Relaxed structures: F-43m TmNiSb(100) on P3m1 CuScS2(11-20)

2 cells of TmNiSb(100) on 1 of CuScS2(11-20), with [001] along [0001]; the film is strained by +3.5% and −4.0% in the plane and +0.3% along its normal. The learned potential PET-MAD placed the film on the substrate, for up to three pairs of terminations. DFT then relaxed up to 6 Å on each side of the interface, with the rest of the substrate held and the rest of the film rigid, and the same atoms of each slab alone.

The interface (12 Cu, 16 Ni, 24 S, 16 Sb, 12 Sc and 16 Tm atoms), relaxed in r2SCAN+rVV10:
96
Lattice="5.9824 0 0 0 6.4514 0 0 0 60.48" pbc="T T F"
S 2.244 3.056 6.975
S 4.952 5.465 7.049
Sc 3.538 1.044 7.423
Cu 0.232 3.691 7.636
Sc 3.498 4.257 8.803
Cu 5.872 6.39 8.921
S 5.122 2.169 8.971
S 2.14 6.4 9.06
S 2.211 3.226 10.827
Sc 3.535 1.073 10.904
Cu 5.947 3.249 10.86
S 5.053 5.377 10.852
S 2.18 0 12.701
Cu 5.912 0 12.701
S 5.083 2.151 12.701
Sc 3.53 4.301 12.701
Sc 3.53 1.075 14.563
S 2.18 3.226 14.563
Cu 5.912 3.226 14.563
S 5.083 5.376 14.563
S 2.18 0 16.426
Cu 5.912 0 16.426
S 5.083 2.151 16.426
Sc 3.53 4.301 16.426
Sc 3.53 1.075 18.288
S 2.18 3.226 18.288
Cu 5.912 3.226 18.288
S 5.083 5.376 18.288
S 2.18 0 20.15
Cu 5.912 0 20.15
S 5.083 2.151 20.15
Sc 3.53 4.301 20.15
Sc 3.53 1.075 22.013
S 2.18 3.226 22.013
Cu 5.912 3.226 22.013
S 5.083 5.376 22.013
Sc 3.538 4.314 23.849
S 2.2 0.011 23.891
S 5.072 2.145 23.856
Cu 5.929 6.446 23.873
Cu 5.915 3.292 25.623
S 2.179 3.22 25.707
Sc 3.557 1.088 25.802
S 5.097 5.424 25.785
Sc 3.533 4.272 27.478
S 2.103 6.366 27.55
S 5.167 2.306 27.555
Cu 5.814 0.003 27.751
Ni 3.633 1.115 28.688
Sb 2.258 2.779 30.168
Tm 5.274 2.804 30.184
Tm 2.025 5.928 30.185
Sb 5.054 5.997 30.232
Ni 0.675 1.163 31.787
Ni 3.667 4.374 31.776
Tm 2.185 2.772 33.307
Sb 5.178 2.786 33.325
Sb 2.184 6 33.321
Tm 5.176 6.004 33.324
Ni 3.684 1.168 34.871
Ni 0.693 4.393 34.871
Sb 2.189 2.78 36.434
Tm 5.18 2.78 36.434
Tm 2.189 6.006 36.434
Sb 5.18 6.006 36.434
Ni 0.693 1.168 37.998
Ni 3.684 4.393 37.998
Tm 2.189 2.78 39.561
Sb 5.18 2.78 39.561
Sb 2.189 6.006 39.561
Tm 5.18 6.006 39.561
Ni 3.684 1.168 41.125
Ni 0.693 4.393 41.125
Sb 2.189 2.78 42.689
Tm 5.18 2.78 42.689
Tm 2.189 6.006 42.689
Sb 5.18 6.006 42.689
Ni 0.693 1.168 44.252
Ni 3.684 4.393 44.252
Tm 2.189 2.78 45.816
Sb 5.18 2.78 45.816
Sb 2.189 6.006 45.816
Tm 5.18 6.006 45.816
Ni 3.684 1.168 47.379
Ni 0.693 4.393 47.379
Sb 2.198 2.775 48.974
Tm 5.188 2.783 48.971
Tm 2.187 5.999 48.971
Sb 5.176 6.011 48.975
Ni 0.697 1.162 50.547
Ni 3.687 4.389 50.555
Tm 2.243 2.706 52.136
Tm 5.134 6.072 52.138
Sb 5.196 2.782 52.164
Sb 2.179 5.996 52.165
Ni 0.692 4.388 53.362

The strained slab of F-43m TmNiSb(100) alone (16 Ni, 16 Sb and 16 Tm atoms), relaxed in r2SCAN+rVV10:
48
Lattice="5.9824 0 0 0 6.4514 0 0 0 38.4" pbc="T T F"
Ni 3.7 1.205 7.137
Sb 2.197 2.831 8.226
Sb 5.203 6.029 8.226
Tm 5.234 2.881 8.314
Tm 2.167 5.98 8.314
Ni 0.709 1.205 9.864
Ni 3.7 4.43 9.865
Tm 2.212 2.81 11.386
Sb 5.203 2.821 11.398
Sb 2.197 6.039 11.398
Tm 5.188 6.051 11.386
Ni 3.699 1.204 12.947
Ni 0.708 4.429 12.947
Sb 2.204 2.817 14.51
Tm 5.195 2.817 14.51
Tm 2.204 6.042 14.51
Sb 5.195 6.042 14.51
Ni 0.708 1.204 16.074
Ni 3.699 4.429 16.074
Tm 2.204 2.817 17.637
Sb 5.195 2.817 17.637
Sb 2.204 6.042 17.637
Tm 5.195 6.042 17.637
Ni 3.699 1.204 19.201
Ni 0.708 4.429 19.201
Sb 2.204 2.817 20.765
Tm 5.195 2.817 20.765
Tm 2.204 6.042 20.765
Sb 5.195 6.042 20.765
Ni 0.708 1.204 22.328
Ni 3.699 4.429 22.328
Tm 2.204 2.817 23.892
Sb 5.195 2.817 23.892
Sb 2.204 6.042 23.892
Tm 5.195 6.042 23.892
Ni 3.699 1.204 25.455
Ni 0.708 4.429 25.455
Tm 5.203 2.819 27.047
Tm 2.202 6.035 27.046
Sb 2.213 2.811 27.05
Sb 5.191 6.047 27.051
Ni 0.712 1.198 28.622
Ni 3.702 4.426 28.631
Tm 2.258 2.742 30.212
Sb 5.211 2.818 30.24
Sb 2.194 6.032 30.241
Tm 5.149 6.108 30.214
Ni 0.707 4.424 31.438
